Relaxed structures from a DFT study of an S vacancy near the interface of h-BN on monolayer MoS2

They can include metastable forms and reference structures, such as a clean host or a free molecule. Learned potentials proposed many of the starting structures, and made any amorphous part.

A periodic cell (B126Mo26N126S51), relaxed in r2SCAN+rVV10:
329
Lattice="11.4384 0 0 0 19.8119 0 0 0 16.3476" pbc="T T T"
S 1.927 0.652 1.499
S 10.281 1.413 1.494
S 7.191 2.194 1.502
S 4.128 2.97 1.524
S 1.055 3.715 1.508
S 9.391 4.473 1.508
S 6.289 5.308 1.549
S 0.156 6.753 1.524
S 10.707 9.767 1.548
S 1.495 12.03 1.543
S 9.834 12.8 1.522
S 6.761 13.566 1.513
S 3.685 14.323 1.512
S 0.602 15.097 1.508
S 8.963 15.868 1.5
S 5.883 16.635 1.497
S 2.803 17.399 1.497
S 11.162 18.163 1.493
S 8.081 18.933 1.493
S 5.002 19.704 1.499
S 3.298 6.044 1.553
S 8.438 7.527 1.557
S 2.434 9.001 1.565
S 7.585 10.472 1.56
S 4.58 11.208 1.559
Mo 0.162 0.135 3.047
Mo 8.518 0.905 3.048
Mo 9.4 17.657 3.047
Mo 6.322 18.422 3.048
Mo 5.441 1.671 3.059
Mo 2.363 2.432 3.061
Mo 10.722 3.192 3.054
Mo 7.634 3.968 3.068
Mo 4.566 4.744 3.103
Mo 1.488 5.487 3.076
Mo 9.825 6.237 3.078
Mo 6.718 7.033 3.148
Mo 0.611 8.507 3.093
Mo 8.934 9.263 3.115
Mo 2.823 10.769 3.118
Mo 11.158 11.548 3.088
Mo 8.069 12.303 3.08
Mo 5.007 13.059 3.076
Mo 1.924 13.833 3.072
Mo 10.277 14.598 3.062
Mo 7.202 15.364 3.055
Mo 4.123 16.123 3.053
Mo 1.041 16.891 3.051
Mo 3.242 19.184 3.05
Mo 3.733 7.768 3.151
Mo 5.868 9.975 3.152
S 1.921 0.64 4.606
S 10.28 1.405 4.603
S 7.201 2.172 4.611
S 4.12 2.929 4.625
S 1.041 3.694 4.617
S 9.399 4.45 4.619
S 0.156 6.732 4.634
S 10.721 9.776 4.649
S 1.48 12.066 4.643
S 9.832 12.829 4.629
S 6.763 13.592 4.621
S 3.687 14.351 4.62
S 0.598 15.118 4.614
S 8.96 15.882 4.608
S 5.884 16.644 4.605
S 2.802 17.403 4.604
S 11.159 18.167 4.602
S 8.082 18.933 4.6
S 5.002 19.692 4.605
S 6.333 5.23 4.664
S 3.232 5.996 4.667
S 8.504 7.48 4.671
S 5.439 8.256 4.72
S 2.367 8.995 4.678
S 7.62 10.546 4.672
S 4.586 11.296 4.672
B 4.856 0.111 7.931
N 8.669 0.113 7.942
B 2.404 0.584 7.937
N 6.218 0.584 7.938
N 3.766 1.055 7.93
B 4.038 2.471 7.949
B 8.94 14.734 7.947
N 10.302 15.205 7.928
B 10.575 16.621 7.914
N 0.499 17.092 7.924
B 8.123 17.093 7.923
N 9.485 17.565 7.899
N 7.033 18.036 7.928
B 0.77 18.508 7.924
N 4.583 18.508 7.943
N 2.132 18.98 7.93
B 9.758 18.981 7.92
B 7.307 19.452 7.933
N 11.12 19.453 7.928
B 11.391 1.056 7.969
N 1.315 1.528 7.965
B 8.941 1.527 7.991
B 6.491 1.999 7.97
N 10.303 1.999 8.014
N 7.852 2.47 8.012
B 1.586 2.943 7.989
N 5.401 2.942 7.966
N 2.948 3.414 7.968
B 10.574 3.413 8.045
N 0.497 3.885 8.034
B 8.124 3.885 8.042
B 5.673 4.357 7.989
B 3.221 4.829 7.976
N 7.035 4.828 8.029
B 0.769 5.3 8.027
N 4.583 5.3 7.972
N 2.131 5.772 7.993
B 7.307 6.243 8.026
N 11.118 6.243 8.044
B 4.856 6.715 7.978
N 8.668 6.714 8.045
B 2.403 7.187 7.983
N 6.218 7.186 7.996
N 3.766 7.659 7.97
B 11.391 7.658 8.011
N 1.314 8.13 7.989
B 8.94 8.129 8.013
B 6.489 8.602 7.998
N 10.302 8.601 8
B 4.038 9.075 7.993
N 7.851 9.074 7.997
B 1.587 9.546 7.992
N 5.4 9.547 8.004
N 2.949 10.018 8.006
B 10.574 10.017 7.98
N 0.498 10.489 7.985
B 8.123 10.489 7.991
B 5.672 10.962 8.028
N 9.485 10.961 7.971
B 3.222 11.434 8.037
N 7.034 11.434 8.013
B 0.771 11.905 7.996
N 2.133 12.376 8.036
B 9.757 12.376 7.967
B 7.305 12.849 8.008
N 11.12 12.847 7.972
N 8.667 13.32 7.97
B 2.405 13.791 8.036
N 6.216 13.792 8.037
B 11.393 14.262 7.964
N 1.316 14.734 7.996
B 6.488 15.206 7.999
B 4.038 15.677 8.023
N 7.85 15.678 7.95
B 1.588 16.149 7.971
N 5.399 16.149 8.003
N 2.949 16.62 7.989
B 5.672 17.564 7.957
B 3.221 18.035 7.952
N 9.485 4.356 8.07
B 9.757 5.771 8.058
N 4.583 11.905 8.059
B 4.855 13.32 8.059
N 3.766 14.263 8.062
N 4.858 0.113 11.232
B 8.67 0.113 11.231
N 2.407 0.584 11.233
B 6.219 0.584 11.235
B 3.768 1.056 11.237
N 11.394 1.056 11.233
B 1.317 1.528 11.238
N 8.943 1.528 11.237
N 6.491 1.999 11.244
B 10.305 1.999 11.24
N 4.04 2.471 11.249
B 7.853 2.471 11.247
N 1.59 2.943 11.249
N 11.394 14.264 11.248
B 1.317 14.736 11.245
N 8.943 14.736 11.245
N 6.492 15.207 11.243
B 10.304 15.207 11.241
N 4.041 15.679 11.24
B 7.853 15.679 11.239
N 1.589 16.151 11.235
B 5.402 16.151 11.237
B 2.951 16.622 11.234
N 10.577 16.622 11.231
B 0.5 17.094 11.23
N 8.126 17.094 11.23
N 5.675 17.566 11.23
B 9.488 17.566 11.229
N 3.224 18.038 11.229
B 7.036 18.038 11.229
N 0.773 18.509 11.227
B 4.585 18.509 11.23
B 2.134 18.981 11.229
N 9.76 18.981 11.227
N 7.309 19.453 11.229
B 11.122 19.453 11.228
B 5.402 2.943 11.254
B 2.951 3.414 11.256
N 10.577 3.414 11.252
B 0.5 3.886 11.256
N 8.126 3.886 11.26
N 5.674 4.358 11.27
B 9.488 4.358 11.262
N 3.224 4.83 11.271
B 7.036 4.83 11.272
N 0.773 5.302 11.269
B 4.585 5.301 11.278
B 2.134 5.773 11.276
N 9.76 5.773 11.274
N 7.309 6.245 11.286
B 11.122 6.245 11.276
N 4.858 6.717 11.291
B 8.671 6.717 11.284
N 2.407 7.188 11.287
B 6.219 7.188 11.293
B 3.768 7.66 11.293
N 11.394 7.66 11.283
B 1.317 8.132 11.286
N 8.943 8.132 11.289
N 6.492 8.603 11.297
B 10.305 8.604 11.286
N 4.041 9.075 11.296
B 7.854 9.075 11.292
N 1.59 9.547 11.287
B 5.402 9.547 11.295
B 2.951 10.019 11.288
N 10.577 10.019 11.283
B 0.5 10.49 11.28
N 8.126 10.49 11.286
N 5.675 10.962 11.287
B 9.488 10.962 11.278
N 3.224 11.434 11.28
B 7.037 11.434 11.28
N 0.772 11.905 11.27
B 4.585 11.905 11.277
B 2.134 12.377 11.268
N 9.76 12.377 11.266
N 7.309 12.849 11.266
B 11.121 12.849 11.261
N 4.858 13.32 11.263
B 8.67 13.32 11.259
N 2.406 13.792 11.255
B 6.219 13.792 11.257
B 3.768 14.264 11.252
B 10.577 3.416 14.448
N 9.488 4.359 14.446
N 3.769 14.263 14.437
B 4.859 0.112 14.531
N 8.672 0.114 14.51
B 2.407 0.585 14.525
N 6.221 0.585 14.525
N 3.769 1.056 14.54
B 11.394 1.058 14.49
N 1.318 1.529 14.502
B 8.944 1.529 14.475
B 6.494 2 14.515
N 10.306 2.001 14.454
B 4.041 2.471 14.545
N 7.855 2.472 14.475
B 1.589 2.944 14.502
N 5.404 2.943 14.541
N 2.951 3.415 14.541
N 0.5 3.888 14.469
B 8.127 3.887 14.478
N 7.038 4.829 14.531
B 0.772 5.302 14.509
B 9.76 5.773 14.489
N 11.122 6.245 14.503
N 8.671 6.716 14.536
B 3.225 11.435 14.532
B 0.775 11.906 14.543
N 4.587 11.906 14.514
N 2.136 12.378 14.503
N 11.123 12.849 14.546
B 7.309 12.85 14.527
B 4.858 13.321 14.469
N 8.671 13.321 14.544
B 2.409 13.792 14.471
N 6.22 13.793 14.475
B 11.396 14.264 14.527
N 1.319 14.735 14.486
B 8.943 14.736 14.538
B 6.492 15.207 14.481
N 10.306 15.207 14.546
B 4.041 15.678 14.45
N 7.853 15.679 14.52
B 1.591 16.15 14.493
N 5.402 16.15 14.462
N 2.952 16.622 14.47
B 10.578 16.623 14.545
N 0.502 17.094 14.53
B 8.126 17.094 14.533
B 5.675 17.565 14.499
B 3.224 18.037 14.503
N 7.037 18.038 14.524
B 0.773 18.51 14.527
N 4.586 18.509 14.512
N 2.135 18.981 14.523
B 9.761 18.982 14.529
B 7.31 19.453 14.522
N 11.123 19.454 14.522
B 5.676 4.357 14.558
B 3.224 4.829 14.57
N 4.586 5.301 14.596
N 2.134 5.773 14.567
B 7.31 6.244 14.562
B 4.859 6.716 14.621
B 2.407 7.188 14.597
N 6.221 7.188 14.621
N 3.769 7.66 14.63
B 11.394 7.659 14.555
N 1.317 8.132 14.589
B 8.944 8.131 14.569
B 6.493 8.604 14.618
N 10.305 8.603 14.57
B 4.042 9.076 14.615
N 7.855 9.075 14.597
B 1.591 9.548 14.585
N 5.404 9.548 14.62
N 2.953 10.02 14.584
B 10.578 10.019 14.582
N 0.502 10.491 14.575
B 8.127 10.491 14.586
B 5.675 10.963 14.566
N 9.489 10.963 14.585
N 7.037 11.435 14.563
B 9.761 12.378 14.563
N 9.488 17.567 14.552

A periodic cell (B126Mo26N126S51, charge +1, net moment 1 μB), relaxed in r2SCAN+rVV10:
329
Lattice="11.4384 0 0 0 19.8119 0 0 0 16.3476" pbc="T T T"
S 10.278 0.471 1.513
S 7.184 1.23 1.514
S 9.383 3.511 1.526
S 8.49 6.532 1.546
S 10.727 8.799 1.542
S 7.627 9.573 1.525
S 4.547 10.341 1.518
S 1.473 11.097 1.517
S 9.835 11.867 1.514
S 6.753 12.636 1.507
S 3.671 13.4 1.504
S 0.593 14.164 1.506
S 8.954 14.929 1.504
S 5.872 15.693 1.502
S 2.79 16.463 1.507
S 11.153 17.227 1.508
S 8.072 17.986 1.503
S 4.985 18.76 1.51
S 1.917 19.542 1.527
S 4.085 2.062 1.552
S 1.081 2.801 1.555
S 6.232 4.285 1.556
S 0.216 5.764 1.564
S 5.374 7.247 1.56
S 2.368 7.984 1.559
Mo 5.425 0.725 3.068
Mo 2.356 1.508 3.105
Mo 10.713 2.243 3.075
Mo 7.617 3 3.074
Mo 4.518 3.786 3.139
Mo 1.506 4.527 3.143
Mo 9.831 5.271 3.088
Mo 6.717 6.026 3.113
Mo 3.658 6.756 3.142
Mo 0.613 7.533 3.115
Mo 8.948 8.312 3.088
Mo 5.861 9.072 3.077
Mo 2.793 9.83 3.074
Mo 11.155 10.598 3.076
Mo 8.069 11.366 3.068
Mo 4.989 12.13 3.061
Mo 1.914 12.89 3.061
Mo 10.272 13.656 3.06
Mo 7.191 14.422 3.057
Mo 4.111 15.185 3.057
Mo 1.031 15.948 3.06
Mo 9.391 16.712 3.057
Mo 6.311 17.479 3.056
Mo 3.231 18.245 3.066
Mo 0.152 19.008 3.068
Mo 8.509 19.768 3.06
S 10.265 0.46 4.621
S 7.19 1.215 4.62
S 9.379 3.493 4.631
S 8.504 6.536 4.645
S 10.713 8.827 4.641
S 7.621 9.594 4.629
S 4.549 10.359 4.622
S 1.48 11.116 4.622
S 9.832 11.882 4.62
S 6.749 12.646 4.615
S 3.672 13.405 4.613
S 0.594 14.166 4.613
S 8.951 14.932 4.611
S 5.872 15.695 4.609
S 2.792 16.455 4.614
S 11.147 17.219 4.614
S 8.071 17.982 4.611
S 4.996 18.748 4.616
S 1.91 19.51 4.629
S 4.129 1.993 4.664
S 1.016 2.759 4.668
S 6.293 4.24 4.67
S 3.228 5.021 4.698
S 0.152 5.756 4.676
S 5.405 7.315 4.67
S 2.375 8.066 4.671
N 8.661 0.393 7.931
B 8.934 1.808 7.937
N 10.296 2.28 7.946
N 7.844 2.752 7.941
N 2.942 10.298 7.937
B 3.215 11.714 7.922
B 0.763 12.185 7.942
N 4.577 12.185 7.922
N 2.125 12.658 7.915
B 7.3 13.128 7.949
N 11.112 13.129 7.94
B 4.849 13.601 7.932
N 8.662 13.6 7.941
B 2.398 14.073 7.938
N 6.211 14.073 7.933
N 3.76 14.546 7.945
B 11.386 14.544 7.941
B 8.934 15.016 7.931
B 6.483 15.489 7.948
N 10.296 15.488 7.934
N 7.845 15.96 7.931
B 8.117 17.375 7.943
N 9.479 17.846 7.941
B 9.752 19.261 7.949
B 4.848 0.392 8.023
B 2.397 0.863 8.037
N 6.209 0.865 7.979
N 3.759 1.336 8.033
B 11.386 1.335 7.978
N 1.308 1.807 8.007
B 6.482 2.279 7.968
B 4.031 2.75 8.006
B 1.581 3.222 7.996
N 5.393 3.223 7.983
N 2.942 3.694 7.997
B 10.568 3.695 7.971
N 0.491 4.167 7.982
B 8.117 4.168 7.976
B 5.666 4.638 7.993
N 9.479 4.64 7.984
B 3.215 5.11 7.992
N 7.028 5.111 8
B 0.763 5.583 8.001
N 4.577 5.582 7.994
N 2.125 6.054 7.991
B 9.751 6.055 8.029
B 7.301 6.526 8.036
N 11.112 6.526 8.028
B 4.85 6.997 8.005
B 2.397 7.469 7.99
N 6.212 7.468 8.034
N 3.76 7.94 7.983
B 11.384 7.942 8.033
N 1.308 8.412 7.997
B 6.484 8.884 8.031
B 4.033 9.355 7.968
B 1.58 9.827 7.97
N 5.395 9.826 7.985
B 10.567 10.299 8.018
N 0.49 10.77 7.973
B 8.117 10.77 8.021
B 5.667 11.242 7.962
N 9.478 11.242 8.009
N 7.028 11.713 7.978
B 9.751 12.656 7.963
N 1.309 15.017 7.955
B 4.032 15.96 7.988
B 1.582 16.431 7.996
N 5.393 16.432 7.983
N 2.943 16.903 8.025
B 10.569 16.903 7.956
N 0.492 17.375 7.996
B 5.665 17.847 7.999
B 3.215 18.318 8.047
N 7.027 18.319 7.963
B 0.765 18.789 8.014
N 4.576 18.79 8.039
B 7.299 19.733 7.958
N 11.114 19.732 7.978
N 8.662 6.997 8.059
B 8.934 8.413 8.067
N 10.295 8.884 8.057
N 7.845 9.355 8.058
N 2.126 19.261 8.052
B 9.481 11.244 11.25
N 3.217 11.716 11.249
B 7.03 11.716 11.247
N 0.766 12.187 11.245
B 4.579 12.187 11.245
B 2.128 12.659 11.243
N 9.754 12.659 11.241
N 7.302 13.131 11.238
B 11.115 13.131 11.24
N 4.851 13.602 11.237
B 8.664 13.603 11.237
N 2.4 14.074 11.237
B 6.213 14.074 11.236
B 3.762 14.546 11.236
N 11.387 14.546 11.235
B 1.311 15.018 11.236
N 8.936 15.018 11.233
N 6.485 15.489 11.234
B 10.298 15.489 11.235
N 4.034 15.961 11.236
B 7.847 15.961 11.235
N 1.583 16.433 11.238
B 5.396 16.433 11.237
B 2.945 16.904 11.24
N 10.57 16.904 11.238
B 0.494 17.376 11.241
N 8.119 17.376 11.238
N 5.668 17.848 11.243
B 9.481 17.848 11.241
N 3.217 18.32 11.248
B 7.03 18.319 11.245
N 4.851 0.395 11.263
B 8.664 0.394 11.257
N 2.4 0.867 11.269
B 6.213 0.866 11.264
B 3.762 1.338 11.273
N 11.387 1.338 11.269
B 1.311 1.81 11.276
N 8.936 1.81 11.269
N 6.485 2.282 11.275
B 10.298 2.281 11.274
N 4.034 2.753 11.286
B 7.847 2.753 11.276
N 1.583 3.225 11.289
B 5.396 3.225 11.285
B 2.945 3.696 11.292
N 10.571 3.696 11.283
B 0.494 4.168 11.289
N 8.12 4.168 11.283
N 5.668 4.64 11.292
B 9.481 4.64 11.284
N 3.217 5.112 11.298
B 7.03 5.112 11.287
N 0.766 5.583 11.292
B 4.579 5.584 11.294
B 2.128 6.055 11.294
N 9.754 6.055 11.284
N 7.302 6.527 11.284
B 11.115 6.527 11.285
N 4.851 6.998 11.29
B 8.664 6.999 11.28
N 2.4 7.47 11.288
B 6.213 7.471 11.281
B 3.762 7.942 11.283
N 11.388 7.942 11.278
B 1.311 8.414 11.277
N 8.937 8.414 11.271
N 6.485 8.885 11.271
B 10.298 8.886 11.269
N 4.034 9.357 11.27
B 7.847 9.357 11.264
N 1.583 9.829 11.266
B 5.396 9.829 11.264
B 2.945 10.301 11.262
N 10.571 10.301 11.258
B 0.494 10.772 11.256
N 8.119 10.772 11.253
N 5.668 11.244 11.251
N 0.766 18.791 11.25
B 4.579 18.791 11.251
B 2.128 19.263 11.255
N 9.753 19.263 11.25
N 7.302 19.735 11.254
B 11.115 19.735 11.256
N 2.944 16.904 14.45
B 3.216 18.319 14.446
B 4.849 0.393 14.502
B 2.399 0.864 14.51
N 6.211 0.865 14.542
N 3.76 1.337 14.526
B 9.752 6.056 14.537
B 7.302 6.527 14.535
N 8.663 6.998 14.498
N 6.213 7.469 14.539
B 11.385 7.942 14.53
B 8.935 8.413 14.472
B 6.485 8.885 14.507
N 10.297 8.885 14.48
N 7.846 9.355 14.465
N 5.396 9.827 14.535
B 10.569 10.3 14.493
N 0.491 10.771 14.535
B 8.118 10.771 14.478
B 5.668 11.243 14.533
N 9.479 11.242 14.482
N 7.029 11.714 14.507
B 0.764 12.187 14.545
B 9.752 12.658 14.514
B 7.301 13.13 14.523
N 11.114 13.13 14.535
B 4.85 13.603 14.541
N 8.663 13.601 14.528
B 2.4 14.075 14.535
N 6.212 14.074 14.534
N 3.761 14.547 14.524
B 11.387 14.545 14.528
N 1.31 15.018 14.514
B 8.935 15.017 14.534
B 6.484 15.49 14.518
N 10.298 15.489 14.531
B 4.033 15.962 14.481
N 7.846 15.961 14.534
B 1.583 16.433 14.477
N 5.395 16.433 14.486
B 10.571 16.904 14.516
N 0.494 17.376 14.482
B 8.118 17.376 14.53
B 5.666 17.848 14.481
N 9.481 17.847 14.535
N 7.028 18.319 14.517
B 0.766 18.79 14.484
N 4.577 18.791 14.457
N 2.127 19.262 14.46
B 9.753 19.261 14.546
B 7.3 19.733 14.543
N 11.115 19.733 14.529
N 8.663 0.393 14.575
B 11.387 1.336 14.559
N 1.31 1.808 14.557
B 8.935 1.808 14.59
B 6.484 2.28 14.579
N 10.298 2.28 14.595
B 4.033 2.751 14.581
N 7.846 2.752 14.601
B 1.582 3.223 14.595
N 5.395 3.223 14.597
N 2.943 3.695 14.619
B 10.569 3.696 14.59
N 0.492 4.168 14.603
B 8.119 4.168 14.583
B 5.668 4.639 14.601
N 9.48 4.64 14.575
B 3.216 5.111 14.627
N 7.03 5.112 14.579
B 0.764 5.584 14.594
N 4.578 5.583 14.623
N 2.126 6.055 14.624
N 11.114 6.527 14.552
B 4.851 6.998 14.587
B 2.399 7.47 14.598
N 3.761 7.942 14.595
N 1.309 8.414 14.568
B 4.034 9.357 14.57
B 1.581 9.829 14.56
N 2.944 10.3 14.581
B 3.216 11.716 14.572
N 4.578 12.187 14.564
N 2.126 12.659 14.568

A periodic cell (B126Mo26N126S51, charge +1, net moment 1 μB), relaxed in r2SCAN+rVV10:
329
Lattice="11.4384 0 0 0 19.8119 0 0 0 16.3476" pbc="T T T"
S 1.772 0.614 1.52
S 10.133 1.356 1.506
S 7.034 2.118 1.507
S 3.936 2.95 1.544
S 0.936 3.69 1.549
S 9.235 4.404 1.522
S 8.344 7.427 1.543
S 10.578 9.691 1.542
S 7.482 10.46 1.526
S 4.402 11.225 1.519
S 1.323 11.984 1.518
S 9.686 12.753 1.515
S 6.608 13.521 1.507
S 3.523 14.29 1.504
S 0.444 15.053 1.504
S 8.809 15.817 1.501
S 5.726 16.585 1.499
S 2.643 17.354 1.502
S 11.008 18.114 1.502
S 7.926 18.875 1.497
S 4.838 19.649 1.504
S 6.085 5.177 1.551
S 0.071 6.659 1.561
S 5.231 8.137 1.557
S 2.223 8.875 1.558
Mo 0.007 0.082 3.061
Mo 8.362 0.844 3.053
Mo 5.276 1.614 3.061
Mo 2.209 2.394 3.096
Mo 10.566 3.131 3.068
Mo 7.468 3.89 3.068
Mo 4.368 4.675 3.132
Mo 1.36 5.417 3.139
Mo 9.685 6.164 3.085
Mo 6.571 6.916 3.109
Mo 3.513 7.645 3.14
Mo 0.467 8.424 3.113
Mo 8.801 9.202 3.088
Mo 5.715 9.958 3.078
Mo 2.646 10.717 3.074
Mo 11.006 11.487 3.076
Mo 7.922 12.252 3.069
Mo 4.843 13.017 3.061
Mo 1.765 13.78 3.06
Mo 10.124 14.545 3.06
Mo 7.046 15.311 3.055
Mo 3.964 16.077 3.054
Mo 0.885 16.838 3.056
Mo 9.246 17.602 3.053
Mo 6.165 18.37 3.051
Mo 3.084 19.134 3.06
S 1.765 0.584 4.621
S 10.12 1.345 4.613
S 7.04 2.103 4.613
S 9.232 4.382 4.624
S 8.357 7.427 4.643
S 10.566 9.717 4.641
S 7.477 10.479 4.63
S 4.403 11.244 4.623
S 1.33 12.004 4.622
S 9.683 12.769 4.621
S 6.604 13.534 4.615
S 3.524 14.297 4.612
S 0.445 15.058 4.612
S 8.807 15.823 4.609
S 5.727 16.589 4.606
S 2.645 17.349 4.61
S 11.003 18.109 4.61
S 7.926 18.873 4.606
S 4.847 19.64 4.61
S 3.979 2.88 4.656
S 0.871 3.644 4.661
S 6.142 5.129 4.664
S 3.082 5.909 4.694
S 0.006 6.649 4.673
S 5.26 8.201 4.669
S 2.229 8.953 4.67
B 4.899 0.123 7.942
N 8.712 0.125 7.934
N 6.261 0.596 7.936
N 3.809 1.068 7.943
N 11.163 12.86 7.947
B 11.436 14.275 7.945
N 10.345 15.218 7.922
B 10.618 16.634 7.91
N 0.542 17.105 7.914
B 8.166 17.105 7.937
N 9.528 17.577 7.901
N 7.077 18.049 7.941
B 0.814 18.521 7.921
N 2.176 18.992 7.933
B 9.801 18.993 7.917
B 7.35 19.464 7.935
N 11.163 19.465 7.921
B 2.447 0.596 7.951
B 11.435 1.068 7.973
N 1.358 1.54 7.981
B 8.985 1.54 7.981
B 6.534 2.011 7.963
N 10.346 2.012 8.01
B 4.081 2.483 7.967
N 7.896 2.483 7.993
B 1.63 2.955 8.019
N 5.444 2.954 7.966
N 2.992 3.426 7.998
B 8.168 3.897 8.028
B 5.716 4.369 7.985
B 3.264 4.841 8.004
N 7.078 4.84 8.009
N 4.626 5.312 7.978
N 2.174 5.784 8.03
B 7.351 6.255 8.006
B 4.899 6.727 7.971
N 8.712 6.726 8.031
B 2.447 7.199 8.002
N 6.261 7.199 7.968
N 3.809 7.671 7.965
B 11.434 7.67 8.029
N 1.357 8.142 8.002
B 8.984 8.142 8.002
B 6.533 8.615 7.968
N 10.345 8.613 8.001
B 4.082 9.087 7.969
N 7.895 9.086 7.97
B 1.631 9.558 7.981
N 5.444 9.559 7.964
N 2.993 10.03 7.977
B 10.618 10.029 7.971
N 0.541 10.501 7.964
B 8.166 10.502 7.969
B 5.716 10.975 7.992
N 9.528 10.973 7.955
B 3.266 11.446 7.999
N 7.077 11.446 7.987
B 0.815 11.917 7.967
N 4.627 11.918 8.018
N 2.176 12.389 7.994
B 9.801 12.389 7.953
B 7.349 12.861 7.998
B 4.899 13.333 8.038
N 8.711 13.332 7.966
B 2.449 13.804 8.006
N 6.26 13.804 8.032
N 3.81 14.275 8.04
N 1.359 14.746 7.97
B 8.983 14.747 7.952
B 6.532 15.219 8.01
B 4.082 15.69 8.02
N 7.893 15.69 7.967
B 1.632 16.161 7.958
N 5.443 16.162 8.015
N 2.993 16.633 7.984
B 5.715 17.576 7.973
B 3.265 18.048 7.958
N 4.626 18.52 7.955
B 10.618 3.426 8.056
N 0.541 3.898 8.065
N 9.529 4.369 8.069
B 0.813 5.312 8.064
B 9.801 5.783 8.065
N 11.162 6.255 8.071
N 4.898 0.123 11.242
B 8.71 0.123 11.239
N 2.447 0.594 11.247
B 6.259 0.595 11.244
N 11.434 1.066 11.248
N 8.983 1.538 11.249
N 7.349 12.859 11.249
B 11.162 12.859 11.25
N 4.898 13.331 11.247
B 8.71 13.331 11.245
N 2.446 13.802 11.244
B 6.259 13.802 11.243
B 3.808 14.274 11.241
N 11.434 14.274 11.239
B 1.357 14.746 11.238
N 8.983 14.746 11.236
N 6.532 15.218 11.235
B 10.344 15.217 11.235
N 4.08 15.689 11.234
B 7.894 15.689 11.233
N 1.629 16.161 11.232
B 5.442 16.161 11.233
B 2.991 16.633 11.232
N 10.617 16.633 11.23
B 0.54 17.104 11.231
N 8.166 17.105 11.229
N 5.715 17.576 11.231
B 9.528 17.576 11.23
N 3.264 18.048 11.233
B 7.076 18.048 11.232
N 0.813 18.52 11.233
B 4.625 18.52 11.235
B 2.174 18.991 11.237
N 9.8 18.991 11.233
N 7.349 19.463 11.236
B 11.162 19.463 11.237
B 3.808 1.066 11.252
B 1.357 1.538 11.255
N 6.532 2.01 11.255
B 10.345 2.01 11.255
N 4.081 2.481 11.266
B 7.893 2.481 11.258
N 1.63 2.953 11.271
B 5.442 2.953 11.267
B 2.991 3.425 11.276
N 10.617 3.425 11.269
B 0.54 3.896 11.277
N 8.165 3.896 11.271
N 5.715 4.368 11.279
B 9.528 4.368 11.274
N 3.264 4.84 11.29
B 7.076 4.84 11.278
N 0.813 5.312 11.289
B 4.625 5.311 11.288
B 2.174 5.783 11.292
N 9.8 5.784 11.283
N 7.349 6.255 11.284
B 11.162 6.255 11.288
N 4.898 6.727 11.292
B 8.71 6.727 11.283
N 2.447 7.199 11.296
B 6.26 7.199 11.286
B 3.808 7.67 11.292
N 11.434 7.67 11.289
B 1.357 8.142 11.29
N 8.983 8.142 11.282
N 6.532 8.614 11.281
B 10.345 8.614 11.282
N 4.081 9.085 11.285
B 7.894 9.085 11.277
N 1.63 9.557 11.283
B 5.442 9.557 11.278
B 2.991 10.029 11.277
N 10.617 10.029 11.273
B 0.54 10.501 11.271
N 8.166 10.5 11.267
N 5.715 10.972 11.267
B 9.528 10.972 11.264
N 3.264 11.444 11.264
B 7.077 11.444 11.26
N 0.812 11.915 11.259
B 4.625 11.916 11.259
B 2.174 12.387 11.255
N 9.8 12.387 11.252
N 3.804 14.27 14.437
B 4.077 15.685 14.445
N 5.438 16.157 14.446
B 4.893 0.118 14.541
N 8.707 0.12 14.533
B 2.442 0.59 14.54
N 6.255 0.59 14.547
B 11.43 1.063 14.514
N 1.353 1.535 14.522
B 8.979 1.534 14.506
B 6.529 2.005 14.545
N 10.341 2.007 14.486
N 7.89 2.478 14.512
B 1.625 2.949 14.525
B 10.612 3.421 14.477
N 0.536 3.893 14.501
B 8.162 3.892 14.506
N 9.524 4.364 14.472
B 0.807 5.308 14.537
B 9.795 5.779 14.5
N 11.157 6.251 14.521
N 8.706 6.722 14.53
B 5.71 10.97 14.541
B 3.26 11.441 14.531
N 7.072 11.441 14.533
B 0.809 11.913 14.546
N 4.622 11.913 14.5
N 2.171 12.384 14.513
B 9.795 12.385 14.548
B 7.344 12.857 14.498
N 11.158 12.855 14.548
B 4.894 13.328 14.454
N 8.705 13.328 14.522
B 2.444 13.799 14.478
N 6.255 13.799 14.451
B 11.431 14.271 14.531
N 1.354 14.741 14.501
B 8.978 14.742 14.519
B 6.527 15.214 14.457
N 10.34 15.214 14.543
N 7.888 15.685 14.496
B 1.626 16.156 14.505
N 2.987 16.628 14.478
B 10.613 16.628 14.549
N 0.537 17.1 14.546
B 8.161 17.1 14.521
B 5.71 17.571 14.488
B 3.259 18.043 14.508
N 7.071 18.043 14.517
B 0.809 18.515 14.544
N 4.621 18.515 14.512
N 2.17 18.987 14.539
B 9.796 18.988 14.544
B 7.345 19.458 14.532
N 11.158 19.46 14.545
N 3.804 1.062 14.557
B 4.076 2.477 14.566
N 5.439 2.949 14.574
N 2.986 3.421 14.564
B 5.711 4.364 14.579
B 3.259 4.835 14.594
N 7.073 4.835 14.553
N 4.621 5.307 14.613
N 2.169 5.779 14.602
B 7.345 6.251 14.561
B 4.893 6.723 14.618
B 2.441 7.195 14.609
N 6.256 7.194 14.609
N 3.803 7.667 14.629
B 11.429 7.666 14.555
N 1.352 8.138 14.591
B 8.978 8.137 14.554
B 6.528 8.61 14.595
N 10.34 8.609 14.558
B 4.076 9.083 14.604
N 7.889 9.081 14.578
B 1.625 9.554 14.585
N 5.438 9.555 14.597
N 2.987 10.026 14.587
B 10.612 10.025 14.569
N 0.536 10.497 14.575
B 8.161 10.498 14.561
N 9.523 10.969 14.568
N 9.523 17.572 14.555
